Relaxed surfaces of AgCuP4 (P21)

Miller indices refer to the conventional cell with roughly a = 6.0 Å, b = 4.9 Å, c = 7.7 Å, beta = 113.1°. A slab's termination, or an adsorbate's site, needn't be the most stable one. Unless it was free, the lattice is the bulk crystal's, which may come from another functional.

A (100) slab (4 Ag, 4 Cu and 16 P atoms), relaxed in r2SCAN:
24
Lattice="4.9348 0 0 0 7.697 0 0 0 23.8503" pbc="T T F"
Ag 0.098 4.331 7.373
Cu 2.411 0.473 7.634
P 3.801 6.423 7.801
P 3.522 2.398 7.88
P 0.549 7.569 8.646
P 1.998 3.693 8.739
P 3.056 5.416 9.646
P 4.475 1.575 9.702
P 1.312 6.522 10.411
P 1.035 2.964 10.602
Cu 4.693 4.844 11.094
Ag 2.665 0.749 11.181
Ag 0.197 6.948 12.669
Cu 2.226 2.853 12.756
P 3.503 4.733 13.249
P 3.779 1.175 13.44
P 2.008 6.122 14.148
P 0.588 2.281 14.204
P 4.466 4.004 15.111
P 3.016 0.128 15.204
P 1.334 1.274 16.049
P 1.055 5.299 15.971
Cu 4.879 7.224 16.216
Ag 2.565 3.366 16.478
